Relaxed point defects in HfO2 (Pca21)

Each is one defect in a periodic cell, named by the atoms that it adds and removes. Nearby atoms may have rearranged, and its site needn't be the most stable one. Unless it was free, the lattice is the bulk crystal's, which may come from another functional.

V in place of one Hf atom (Hf63O128V, atomic moments summing to 1 μB), loosely relaxed in r2SCAN:
192
Lattice="0 10.0611 10.1195 0 10.0611 -10.1195 -10.4936 10.0611 0" pbc="T T T"
O -1.163 10.3 -8.945
O -3.829 14.904 -8.854
O -6.454 15.276 -8.847
O -9.063 19.987 -8.85
O -1.931 12.946 -8.264
O -7.17 17.957 -8.303
Hf -0.174 8.946 -7.646
Hf -2.78 11.232 -7.606
Hf -5.429 13.913 -7.573
Hf -8.049 16.272 -7.577
O -1.409 10.255 -6.355
O -4.049 14.904 -6.324
O -6.675 15.272 -6.317
O -9.283 19.937 -6.328
O -0.706 7.899 -5.793
O -3.332 12.227 -5.779
O -5.958 12.914 -5.766
O -0.706 12.917 -5.769
O -8.578 17.26 -5.767
O -3.341 17.268 -5.786
O -5.961 17.944 -5.779
O -8.584 22.305 -5.78
Hf -2.444 8.887 -5.069
Hf -5.071 11.226 -5.051
Hf -2.458 13.907 -5.051
Hf -10.335 16.289 -5.062
Hf -7.704 18.948 -5.055
Hf -10.322 21.292 -5.058
Hf -7.704 13.909 -5.044
Hf -5.081 16.265 -5.05
O -1.199 5.213 -3.783
O -3.832 9.865 -3.796
O -6.456 10.248 -3.784
O -1.212 10.238 -3.809
O -9.095 14.892 -3.781
O -3.835 14.903 -3.794
O -6.463 15.27 -3.791
O -1.207 15.26 -3.79
O -9.087 19.929 -3.794
O -3.838 19.923 -3.797
O -6.464 20.305 -3.791
O -9.08 24.965 -3.785
O -1.921 7.867 -3.262
O -1.91 17.917 -3.293
O -4.547 12.231 -3.245
O -7.182 12.916 -3.223
O -1.924 12.906 -3.246
O -9.794 17.256 -3.244
O -4.553 17.261 -3.247
O -7.18 17.937 -3.25
O -9.798 22.288 -3.247
O -7.178 22.976 -3.246
Hf -0.155 3.858 -2.559
Hf -2.794 6.19 -2.504
Hf -5.427 8.879 -2.519
Hf -0.187 8.876 -2.53
Hf -8.066 11.229 -2.499
Hf -2.805 11.228 -2.526
Hf -5.428 13.91 -2.519
Hf -0.18 13.91 -2.519
Hf -8.048 16.263 -2.524
Hf -2.798 16.268 -2.526
Hf -5.436 18.945 -2.521
Hf -8.054 21.293 -2.52
O -1.573 20.161 -1.383
O -4.055 9.872 -1.261
O -6.688 10.234 -1.258
O -1.43 10.227 -1.273
O -4.052 14.898 -1.259
O -6.67 15.278 -1.261
O -1.43 15.265 -1.261
O -9.312 19.923 -1.26
O -4.125 19.96 -1.261
O -6.708 20.297 -1.257
O -9.298 24.97 -1.255
O -1.418 5.085 -1.246
O -9.301 14.858 -1.244
O -3.326 7.186 -0.712
O -0.729 7.839 -0.742
O -5.957 7.89 -0.71
O -3.334 12.23 -0.716
O -5.963 12.909 -0.714
O -0.716 12.908 -0.715
O -8.586 17.245 -0.72
O -3.346 17.276 -0.736
O -5.975 17.938 -0.717
O -0.719 17.919 -0.715
O -8.588 22.298 -0.717
O -3.323 22.294 -0.714
O -5.965 22.977 -0.722
O -8.587 27.356 -0.733
O -0.644 2.634 -0.612
O -8.557 12.212 -0.638
Hf -5.092 6.208 0.005
Hf -7.722 8.902 0.022
Hf -2.457 8.878 0.005
Hf -5.076 11.234 0.013
Hf -7.679 13.935 0.031
Hf -2.458 13.915 0.01
Hf -10.319 16.254 0.018
Hf -5.068 16.271 0.004
Hf -7.712 18.936 0.01
Hf -2.454 18.969 -0.002
Hf -10.326 21.294 0.007
Hf -5.1 21.297 0.011
Hf -7.706 23.98 0.011
Hf -10.326 26.334 0.012
Hf -2.491 3.829 0.058
V -10.162 11.386 0.088
O -1.2 5.211 1.272
O -3.827 9.872 1.264
O -1.209 10.239 1.253
O -6.445 10.252 1.275
O -9.072 14.91 1.28
O -3.822 14.915 1.273
O -6.447 15.28 1.27
O -1.204 15.285 1.276
O -9.08 19.936 1.272
O -3.832 19.945 1.264
O -6.457 20.301 1.27
O -9.077 24.971 1.277
O -4.544 7.202 1.811
O -1.916 7.881 1.804
O -9.775 12.247 1.81
O -4.536 12.241 1.812
O -7.154 12.93 1.829
O -1.916 12.917 1.818
O -9.786 17.27 1.803
O -4.535 17.274 1.809
O -7.165 17.946 1.819
O -1.911 17.974 1.824
O -9.791 22.295 1.817
O -4.535 22.309 1.805
O -7.165 22.971 1.812
O -9.776 27.356 1.799
Hf -2.799 6.21 2.545
Hf -5.417 8.883 2.538
Hf -0.175 8.888 2.534
Hf -8.026 11.242 2.547
Hf -2.797 11.232 2.537
Hf -5.41 13.923 2.548
Hf -0.173 13.917 2.545
Hf -2.789 16.284 2.542
Hf -5.417 18.949 2.541
Hf -8.045 21.294 2.541
Hf -0.176 3.864 2.56
Hf -8.045 16.274 2.554
O -1.425 5.214 3.801
O -4.043 9.879 3.792
O -6.662 10.247 3.801
O -1.413 10.248 3.778
O -9.295 14.916 3.809
O -4.04 14.908 3.806
O -6.664 15.28 3.801
O -1.424 15.276 3.806
O -9.286 19.93 3.808
O -4.033 19.933 3.791
O -6.66 20.309 3.799
O -9.298 24.974 3.805
O -0.711 7.88 4.319
O -3.33 12.234 4.348
O -5.958 12.915 4.345
O -3.333 17.269 4.345
O -5.952 17.947 4.349
O -8.577 22.296 4.339
O -0.707 12.918 4.358
O -8.579 17.272 4.352
Hf -2.445 8.885 5.061
Hf -5.08 11.232 5.07
Hf -7.701 13.922 5.073
Hf -2.455 13.913 5.076
Hf -10.33 16.28 5.09
Hf -5.07 16.268 5.075
Hf -7.695 18.953 5.077
Hf -10.321 21.29 5.068
O -1.205 10.248 6.292
O -3.822 14.905 6.337
O -6.452 15.274 6.327
O -9.074 19.928 6.358
O -4.557 12.242 6.861
O -1.904 12.914 6.902
O -9.795 17.271 6.881
O -4.536 17.253 6.89
O -7.157 17.939 6.867
O -9.782 22.302 6.869
Hf -0.202 8.917 7.641
Hf -2.812 11.217 7.59
Hf -5.428 13.914 7.598
Hf -8.059 16.274 7.599
O -4.06 14.902 8.865
O -6.679 15.28 8.86
O -9.369 20.03 8.915

V in place of one Hf atom (Hf31O64V, charge +1), loosely relaxed in HSE06:
96
Lattice="10.4936 0 0 5.2468 -10.0611 0 5.2468 0 -10.1195" pbc="T T T"
Hf 15.915 -8.87 -10.086
Hf 13.301 -6.193 -10.08
Hf 10.678 -3.876 -10.104
Hf 15.899 -3.845 -10.109
Hf 8.052 -1.207 -10.055
V 10.801 -8.773 -9.98
Hf 18.464 -6.212 -10.04
O 20.002 -9.811 -9.054
O 14.614 -9.906 -8.844
O 11.928 -5.208 -8.82
O 17.168 -5.196 -8.836
O 9.305 -4.851 -8.842
O 14.545 -4.838 -8.836
O 6.762 -0.16 -8.814
O 12.005 -0.126 -8.831
O 11.214 -7.894 -8.431
O 11.252 -2.822 -8.361
O 16.474 -7.831 -8.325
O 8.6 -7.185 -8.292
O 13.846 -7.214 -8.308
O 5.997 -2.824 -8.339
O 8.631 -2.193 -8.308
O 13.87 -2.13 -8.318
Hf 13.007 -8.901 -7.561
Hf 7.702 -3.839 -7.556
Hf 12.962 -3.814 -7.562
Hf 10.372 -1.181 -7.556
Hf 5.121 -1.135 -7.634
Hf 18.192 -8.828 -7.548
Hf 10.322 -6.162 -7.546
Hf 15.559 -6.189 -7.545
O 9.092 -9.866 -6.4
O 14.34 -9.883 -6.33
O 6.442 -5.192 -6.309
O 11.69 -5.177 -6.301
O 9.075 -4.859 -6.322
O 14.305 -4.845 -6.305
O 6.467 -0.167 -6.322
O 11.709 -0.162 -6.284
O 7.147 -7.865 -5.785
O 12.385 -7.85 -5.836
O 9.772 -7.218 -5.803
O 15.019 -7.216 -5.776
O 7.158 -2.844 -5.791
O 12.399 -2.817 -5.801
O 4.541 -2.155 -5.816
O 9.786 -2.186 -5.805
Hf 10.667 -8.892 -5.058
Hf 5.407 -3.814 -5.053
Hf 13.304 -1.155 -5.055
Hf 15.911 -8.885 -5.02
Hf 8.047 -6.205 -5.036
Hf 13.28 -6.205 -5.035
Hf 10.675 -3.828 -5.009
Hf 8.05 -1.172 -5.047
O 9.28 -9.877 -3.814
O 14.535 -9.883 -3.827
O 6.654 -5.215 -3.783
O 11.928 -5.207 -3.771
O 9.292 -4.872 -3.793
O 14.548 -4.846 -3.789
O 6.655 -0.194 -3.795
O 11.916 -0.194 -3.716
O 5.963 -7.862 -3.258
O 11.191 -7.864 -3.293
O 5.961 -2.851 -3.26
O 3.335 -2.212 -3.3
O 8.604 -2.225 -3.309
O 8.558 -7.221 -3.238
O 13.85 -7.224 -3.24
O 11.209 -2.857 -3.232
Hf 5.093 -6.178 -2.587
Hf 7.653 -8.871 -2.467
Hf 12.911 -8.9 -2.535
Hf 10.311 -6.212 -2.513
Hf 7.7 -3.853 -2.526
Hf 12.937 -3.857 -2.503
Hf 5.034 -1.187 -2.524
Hf 10.268 -1.149 -2.482
O 8.835 -0.029 -1.42
O 8.96 -9.956 -1.265
O 9.052 -4.861 -1.255
O 6.424 -5.27 -1.24
O 11.669 -5.204 -1.238
O 3.814 -5.032 -1.243
O 6.316 -0.159 -1.243
O 6.223 -10.048 -1.132
O 7.144 -2.865 -0.754
O 4.501 -2.263 -0.762
O 12.429 -7.869 -0.735
O 9.766 -7.235 -0.742
O 1.895 -2.82 -0.75
O 9.763 -2.217 -0.736
O 7.177 -7.914 -0.616
O 4.647 -7.57 -0.612
Hf 8.02 -1.196 -0.01

V in place of one Hf atom (Hf31O64V, atomic moments summing to 1 μB), loosely relaxed in HSE06:
96
Lattice="10.4936 0 0 5.2468 -10.0611 0 5.2468 0 -10.1195" pbc="T T T"
Hf 15.902 -8.88 -10.103
Hf 13.305 -6.186 -10.079
Hf 18.509 -6.235 -10.055
Hf 10.674 -3.858 -10.102
Hf 15.913 -3.849 -10.105
Hf 8.013 -1.169 -10.094
V 10.834 -8.725 -10.027
O 14.551 -9.882 -8.86
O 19.837 -9.83 -8.948
O 11.929 -0.167 -8.854
O 6.684 -0.12 -8.853
O 11.936 -5.192 -8.83
O 17.18 -5.202 -8.841
O 9.307 -4.848 -8.844
O 14.556 -4.847 -8.838
O 11.225 -7.862 -8.321
O 16.472 -7.862 -8.328
O 8.582 -7.178 -8.27
O 13.852 -7.204 -8.301
O 5.982 -2.817 -8.337
O 11.223 -2.835 -8.335
O 8.588 -2.169 -8.318
O 13.845 -2.156 -8.312
Hf 12.965 -8.877 -7.568
Hf 18.218 -8.881 -7.602
Hf 10.325 -6.185 -7.553
Hf 15.577 -6.207 -7.556
Hf 7.702 -3.836 -7.564
Hf 12.955 -3.827 -7.56
Hf 10.334 -1.169 -7.584
Hf 5.081 -1.118 -7.641
O 9.091 -9.87 -6.355
O 14.339 -9.877 -6.338
O 6.445 -5.197 -6.312
O 11.695 -5.195 -6.301
O 9.068 -4.851 -6.313
O 14.313 -4.851 -6.308
O 6.462 -0.173 -6.333
O 11.718 -0.182 -6.32
O 7.167 -7.882 -5.794
O 12.407 -7.874 -5.785
O 9.788 -7.208 -5.773
O 15.035 -7.211 -5.772
O 7.159 -2.848 -5.785
O 12.402 -2.841 -5.783
O 4.537 -2.167 -5.809
O 9.786 -2.185 -5.812
Hf 10.669 -8.891 -5.05
Hf 15.928 -8.892 -5.054
Hf 5.416 -3.826 -5.054
Hf 8.059 -1.173 -5.056
Hf 13.305 -1.172 -5.058
Hf 8.046 -6.218 -5.04
Hf 13.293 -6.208 -5.032
Hf 10.665 -3.836 -5.02
O 9.283 -9.885 -3.8
O 14.545 -9.884 -3.83
O 6.66 -5.219 -3.779
O 11.928 -5.212 -3.776
O 9.295 -4.872 -3.786
O 14.553 -4.857 -3.784
O 6.663 -0.194 -3.8
O 11.918 -0.191 -3.767
O 5.963 -7.877 -3.262
O 11.191 -7.879 -3.269
O 5.955 -2.855 -3.255
O 3.333 -2.206 -3.281
O 8.596 -2.22 -3.306
O 8.561 -7.22 -3.233
O 13.846 -7.218 -3.226
O 11.206 -2.859 -3.235
Hf 5.095 -6.202 -2.553
Hf 7.663 -8.894 -2.496
Hf 12.926 -8.904 -2.527
Hf 10.313 -6.217 -2.513
Hf 12.936 -3.862 -2.502
Hf 7.699 -3.848 -2.523
Hf 5.048 -1.189 -2.517
Hf 10.29 -1.152 -2.485
O 14.147 -10.051 -1.397
O 9.01 -9.917 -1.265
O 9.058 -4.856 -1.255
O 6.356 -0.162 -1.259
O 6.434 -5.257 -1.238
O 11.68 -5.214 -1.244
O 3.821 -4.983 -1.248
O 1.097 -0.084 -1.2
O 12.418 -7.882 -0.726
O 9.768 -7.22 -0.73
O 7.144 -2.855 -0.748
O 1.907 -2.84 -0.74
O 4.5 -2.228 -0.747
O 9.772 -2.214 -0.728
O 7.175 -7.906 -0.641
O 4.61 -7.445 -0.612
Hf 8.042 -1.167 -0.002

V in place of one Hf atom (Hf31O64V, charge -1, atomic moments summing to 1.9 μB), loosely relaxed in HSE06:
96
Lattice="10.4936 0 0 5.2468 -10.0611 0 5.2468 0 -10.1195" pbc="T T T"
Hf 15.906 -8.885 -10.112
Hf 13.271 -6.222 -10.104
Hf 18.575 -6.246 -10.098
Hf 15.92 -3.864 -10.102
Hf 10.666 -3.841 -10.102
Hf 8.008 -1.158 -10.114
Hf 13.31 -1.155 -10.112
V 10.728 -8.873 -10.04
O 14.52 -9.88 -8.859
O 19.776 -9.86 -8.873
O 11.9 -0.185 -8.857
O 11.926 -5.197 -8.846
O 17.17 -5.215 -8.848
O 9.305 -4.851 -8.841
O 14.545 -4.848 -8.842
O 6.648 -0.186 -8.838
O 11.227 -7.866 -8.334
O 16.454 -7.886 -8.318
O 8.577 -7.193 -8.281
O 13.838 -7.213 -8.317
O 5.96 -2.85 -8.313
O 11.209 -2.846 -8.308
O 8.579 -2.179 -8.316
O 13.834 -2.171 -8.309
Hf 12.921 -8.881 -7.59
Hf 18.206 -8.894 -7.6
Hf 10.332 -6.217 -7.579
Hf 15.572 -6.208 -7.58
Hf 7.695 -3.854 -7.576
Hf 12.949 -3.847 -7.571
Hf 10.312 -1.173 -7.584
Hf 5.075 -1.147 -7.609
O 9.076 -9.883 -6.328
O 14.319 -9.884 -6.333
O 6.445 -5.21 -6.316
O 11.696 -5.204 -6.318
O 9.068 -4.852 -6.313
O 14.319 -4.853 -6.313
O 6.448 -0.176 -6.316
O 11.705 -0.185 -6.328
O 7.167 -7.884 -5.796
O 12.406 -7.875 -5.791
O 9.792 -7.212 -5.78
O 15.031 -7.217 -5.793
O 7.163 -2.852 -5.78
O 12.411 -2.851 -5.777
O 4.539 -2.179 -5.786
O 9.788 -2.181 -5.793
Hf 15.924 -8.889 -5.061
Hf 10.672 -8.884 -5.039
Hf 8.048 -6.213 -5.041
Hf 13.302 -6.21 -5.041
Hf 5.422 -3.852 -5.036
Hf 10.671 -3.849 -5.037
Hf 8.054 -1.179 -5.047
Hf 13.303 -1.179 -5.043
O 9.301 -9.894 -3.797
O 14.551 -9.882 -3.807
O 6.69 -5.199 -3.786
O 11.926 -5.21 -3.79
O 9.306 -4.858 -3.785
O 14.554 -4.868 -3.774
O 6.682 -0.178 -3.789
O 11.918 -0.179 -3.785
O 5.962 -7.869 -3.292
O 11.206 -7.881 -3.255
O 8.584 -7.221 -3.255
O 13.827 -7.222 -3.255
O 5.961 -2.842 -3.252
O 3.338 -2.191 -3.255
O 8.591 -2.187 -3.266
O 11.207 -2.849 -3.245
Hf 7.66 -8.875 -2.484
Hf 12.956 -8.896 -2.506
Hf 5.072 -6.247 -2.466
Hf 10.317 -6.214 -2.514
Hf 12.94 -3.859 -2.51
Hf 7.7 -3.846 -2.511
Hf 5.066 -1.176 -2.513
Hf 10.327 -1.153 -2.489
O 9.064 -9.881 -1.263
O 14.28 -9.938 -1.306
O 6.439 -5.191 -1.254
O 11.691 -5.215 -1.262
O 9.06 -4.863 -1.255
O 6.427 -0.175 -1.262
O 3.818 -4.862 -1.247
O 1.2 -0.163 -1.236
O 7.138 -7.849 -0.755
O 12.392 -7.889 -0.72
O 4.525 -7.247 -0.714
O 9.774 -7.214 -0.725
O 1.91 -2.853 -0.724
O 7.153 -2.837 -0.724
O 4.521 -2.178 -0.724
O 9.78 -2.202 -0.722

V in place of one Hf atom (Hf31O64V, charge -2, atomic moments summing to 2.7 μB), relaxed in HSE06:
96
Lattice="10.4936 0 0 5.2468 -10.0611 0 5.2468 0 -10.1195" pbc="T T T"
Hf 15.896 -8.884 -10.118
Hf 13.28 -6.208 -10.118
Hf 18.583 -6.24 -10.112
Hf 15.924 -3.87 -10.104
Hf 10.656 -3.841 -10.115
Hf 13.299 -1.162 -10.11
V 10.814 -8.794 -9.926
O 14.519 -9.879 -8.869
O 19.731 -9.888 -8.859
O 11.911 -5.213 -8.85
O 9.287 -4.835 -8.85
O 11.882 -0.196 -8.871
O 17.157 -5.221 -8.846
O 14.538 -4.847 -8.844
O 6.674 -0.216 -8.803
O 16.452 -7.893 -8.312
O 8.571 -7.186 -8.282
O 13.834 -7.215 -8.325
O 5.952 -2.855 -8.31
O 11.207 -2.854 -8.314
O 8.581 -2.187 -8.313
O 13.833 -2.195 -8.302
O 11.219 -7.859 -8.091
Hf 12.924 -8.882 -7.571
Hf 18.21 -8.907 -7.623
Hf 10.308 -6.191 -7.553
Hf 15.572 -6.211 -7.589
Hf 7.686 -3.855 -7.585
Hf 12.944 -3.858 -7.576
Hf 10.305 -1.174 -7.606
Hf 5.07 -1.135 -7.62
O 11.716 -0.193 -6.354
O 9.087 -9.866 -6.327
O 14.335 -9.888 -6.34
O 6.438 -5.212 -6.319
O 11.697 -5.205 -6.307
O 14.319 -4.851 -6.319
O 9.058 -4.842 -6.307
O 6.453 -0.19 -6.302
O 7.178 -7.887 -5.801
O 15.039 -7.212 -5.799
O 7.162 -2.852 -5.785
O 12.413 -2.853 -5.775
O 4.541 -2.177 -5.784
O 9.794 -2.181 -5.803
O 12.449 -7.91 -5.704
O 9.798 -7.185 -5.732
Hf 15.934 -8.896 -5.081
Hf 8.057 -1.176 -5.053
Hf 13.307 -1.169 -5.058
Hf 10.679 -8.88 -5.046
Hf 8.042 -6.218 -5.034
Hf 13.311 -6.209 -5.031
Hf 5.424 -3.852 -5.042
Hf 10.669 -3.842 -5.03
O 9.299 -9.891 -3.803
O 14.553 -9.875 -3.828
O 6.698 -5.184 -3.795
O 11.926 -5.21 -3.789
O 9.31 -4.859 -3.786
O 14.553 -4.863 -3.783
O 6.677 -0.191 -3.785
O 11.911 -0.17 -3.832
O 5.957 -7.867 -3.303
O 5.951 -2.84 -3.255
O 3.327 -2.182 -3.259
O 8.592 -2.21 -3.303
O 11.187 -7.891 -3.239
O 8.579 -7.215 -3.248
O 13.819 -7.212 -3.247
O 11.202 -2.851 -3.244
Hf 7.648 -8.887 -2.492
Hf 12.945 -8.902 -2.514
Hf 5.063 -6.252 -2.46
Hf 10.316 -6.215 -2.517
Hf 12.939 -3.853 -2.509
Hf 7.697 -3.844 -2.52
Hf 5.064 -1.165 -2.518
Hf 10.319 -1.143 -2.485
O 14.188 -10.037 -1.379
O 9.073 -9.856 -1.268
O 6.441 -5.182 -1.262
O 11.699 -5.221 -1.269
O 9.064 -4.853 -1.265
O 3.823 -4.818 -1.257
O 1.272 -0.266 -1.313
O 6.392 -0.166 -1.263
O 7.196 -7.827 -0.781
O 12.407 -7.902 -0.712
O 4.511 -7.173 -0.738
O 9.805 -7.186 -0.712
O 1.921 -2.878 -0.702
O 7.145 -2.838 -0.736
O 4.519 -2.167 -0.727
O 9.786 -2.215 -0.718
Hf 2.755 -1.142 -0.01

V in place of one Hf atom (Hf31O64V, charge -3), relaxed in HSE06:
96
Lattice="10.4936 0 0 5.2468 -10.0611 0 5.2468 0 -10.1195" pbc="T T T"
Hf 15.898 -3.878 -10.109
Hf 10.653 -3.816 -10.107
Hf 13.156 -6.309 -10.023
V 10.91 -8.383 -9.677
O 14.522 -9.866 -8.891
O 19.737 -9.832 -8.887
O 9.279 -4.815 -8.878
O 11.886 -0.171 -8.895
O 6.659 -0.123 -8.866
O 17.157 -5.206 -8.847
O 11.925 -5.117 -8.799
O 14.544 -4.84 -8.826
O 16.434 -7.88 -8.312
O 8.575 -7.17 -8.29
O 5.964 -2.822 -8.321
O 11.219 -2.813 -8.318
O 8.576 -2.158 -8.314
O 13.85 -2.153 -8.315
O 13.775 -7.168 -8.205
Hf 5.092 -1.083 -7.663
Hf 18.22 -8.896 -7.646
O 11.045 -8.111 -7.623
Hf 10.362 -6.221 -7.584
Hf 15.581 -6.188 -7.579
Hf 7.704 -3.843 -7.599
Hf 12.983 -3.822 -7.568
Hf 10.311 -1.155 -7.621
Hf 12.927 -8.896 -7.543
O 9.106 -9.861 -6.351
O 14.364 -9.885 -6.355
O 11.738 -0.188 -6.389
O 6.457 -5.205 -6.321
O 11.738 -5.23 -6.299
O 9.095 -4.844 -6.345
O 14.346 -4.824 -6.308
O 6.514 -0.266 -6.307
O 7.196 -7.885 -5.815
O 15.065 -7.183 -5.781
O 7.19 -2.882 -5.772
O 12.417 -2.854 -5.773
O 4.554 -2.168 -5.806
O 9.808 -2.18 -5.808
O 12.529 -7.959 -5.581
O 9.803 -7.12 -5.642
Hf 10.704 -8.851 -5.121
Hf 15.937 -8.895 -5.109
Hf 8.067 -1.183 -5.056
Hf 13.325 -1.164 -5.086
Hf 8.05 -6.205 -5.04
Hf 13.324 -6.192 -5.02
Hf 10.676 -3.863 -5.041
Hf 5.434 -3.837 -5.044
O 14.557 -9.877 -3.852
O 11.909 -0.165 -3.889
O 9.307 -9.883 -3.843
O 6.697 -5.186 -3.776
O 11.932 -5.197 -3.783
O 9.307 -4.856 -3.789
O 14.566 -4.859 -3.787
O 6.673 -0.188 -3.799
O 5.945 -7.88 -3.339
O 5.949 -2.833 -3.257
O 3.329 -2.174 -3.279
O 8.588 -2.216 -3.298
O 11.157 -7.898 -3.216
O 8.548 -7.204 -3.23
O 13.82 -7.184 -3.216
O 11.194 -2.851 -3.249
Hf 7.641 -8.922 -2.546
Hf 12.935 -8.888 -2.543
Hf 5.081 -6.252 -2.475
Hf 10.268 -6.225 -2.49
Hf 7.707 -3.853 -2.493
Hf 12.933 -3.839 -2.508
Hf 5.075 -1.144 -2.546
Hf 10.316 -1.139 -2.49
O 14.183 -10.033 -1.415
O 1.351 -0.352 -1.395
O 9.089 -9.832 -1.292
O 11.679 -5.23 -1.262
O 9.044 -4.852 -1.253
O 3.812 -4.823 -1.275
O 6.398 -0.158 -1.281
O 6.411 -5.175 -1.233
O 7.093 -7.855 -0.879
O 4.507 -7.184 -0.752
O 12.396 -7.885 -0.719
O 9.734 -7.196 -0.664
O 1.926 -2.902 -0.688
O 7.145 -2.813 -0.735
O 4.511 -2.152 -0.744
O 9.791 -2.2 -0.721
Hf 10.649 -8.88 -0.019
Hf 13.333 -6.212 -0.005
Hf 2.742 -1.122 -0.041
Hf 8.063 -1.129 -0.013

Cr in place of one Hf atom (CrHf31O64, charge +2), loosely relaxed in r2SCAN:
96
Lattice="10.4936 0 0 5.2468 -10.0611 0 5.2468 0 -10.1195" pbc="T T T"
Hf 15.92 -8.863 -10.077
Hf 13.309 -6.185 -10.082
Hf 10.672 -3.904 -10.116
Hf 15.893 -3.846 -10.117
Cr 10.835 -8.801 -9.965
Hf 18.435 -6.198 -10.032
Hf 8.092 -1.244 -10.035
O 20.106 -9.821 -9.145
O 14.651 -9.913 -8.839
O 11.918 -5.223 -8.818
O 17.154 -5.194 -8.829
O 9.292 -4.845 -8.843
O 14.534 -4.825 -8.84
O 6.795 -0.155 -8.823
O 12.052 -0.1 -8.811
O 11.228 -7.905 -8.452
O 11.266 -2.809 -8.391
O 16.471 -7.807 -8.322
O 8.622 -7.205 -8.308
O 13.847 -7.209 -8.308
O 6.008 -2.826 -8.338
O 8.648 -2.193 -8.284
O 13.881 -2.112 -8.317
Hf 13.044 -8.904 -7.558
Hf 7.71 -3.84 -7.553
Hf 12.964 -3.804 -7.571
Hf 5.144 -1.154 -7.628
Hf 18.158 -8.784 -7.5
Hf 15.554 -6.169 -7.539
Hf 10.322 -6.145 -7.543
Hf 10.4 -1.183 -7.541
O 9.106 -9.849 -6.45
O 14.352 -9.872 -6.321
O 6.451 -5.192 -6.31
O 11.694 -5.169 -6.301
O 9.089 -4.847 -6.324
O 14.308 -4.828 -6.308
O 6.48 -0.169 -6.33
O 11.707 -0.148 -6.257
O 12.376 -7.844 -5.853
O 9.765 -7.215 -5.81
O 15.017 -7.202 -5.764
O 7.159 -2.844 -5.788
O 12.393 -2.799 -5.814
O 9.791 -2.174 -5.795
O 4.545 -2.134 -5.813
O 7.135 -7.853 -5.748
Hf 10.662 -8.891 -5.072
Hf 5.402 -3.803 -5.058
Hf 8.043 -1.166 -5.057
Hf 13.296 -1.14 -5.06
Hf 15.89 -8.876 -4.998
Hf 8.049 -6.186 -5.038
Hf 13.266 -6.196 -5.042
Hf 10.673 -3.818 -5.006
O 9.263 -9.856 -3.829
O 14.515 -9.875 -3.822
O 6.642 -5.218 -3.792
O 11.923 -5.208 -3.767
O 9.285 -4.87 -3.797
O 14.531 -4.823 -3.796
O 6.638 -0.203 -3.794
O 11.9 -0.202 -3.68
O 11.184 -7.867 -3.3
O 5.956 -2.857 -3.253
O 3.327 -2.205 -3.314
O 8.604 -2.235 -3.32
O 5.949 -7.871 -3.216
O 8.549 -7.206 -3.23
O 13.848 -7.22 -3.246
O 11.202 -2.866 -3.216
Hf 5.09 -6.157 -2.625
Hf 7.669 -8.857 -2.48
Hf 12.903 -8.898 -2.541
Hf 10.322 -6.207 -2.522
Hf 7.703 -3.863 -2.543
Hf 12.941 -3.85 -2.506
Hf 5.025 -1.183 -2.534
Hf 10.237 -1.162 -2.487
O 8.771 -0.082 -1.444
O 8.921 -9.978 -1.268
O 9.063 -4.851 -1.258
O 6.43 -5.318 -1.241
O 11.673 -5.209 -1.232
O 3.825 -5.068 -1.242
O 6.277 -0.17 -1.225
O 6.151 -10.004 -1.097
O 7.147 -2.898 -0.762
O 4.502 -2.294 -0.776
O 12.452 -7.872 -0.734
O 9.766 -7.238 -0.748
O 1.895 -2.82 -0.744
O 9.769 -2.201 -0.717
O 7.198 -7.949 -0.575
O 4.656 -7.673 -0.594
Hf 7.976 -1.226 -0.019
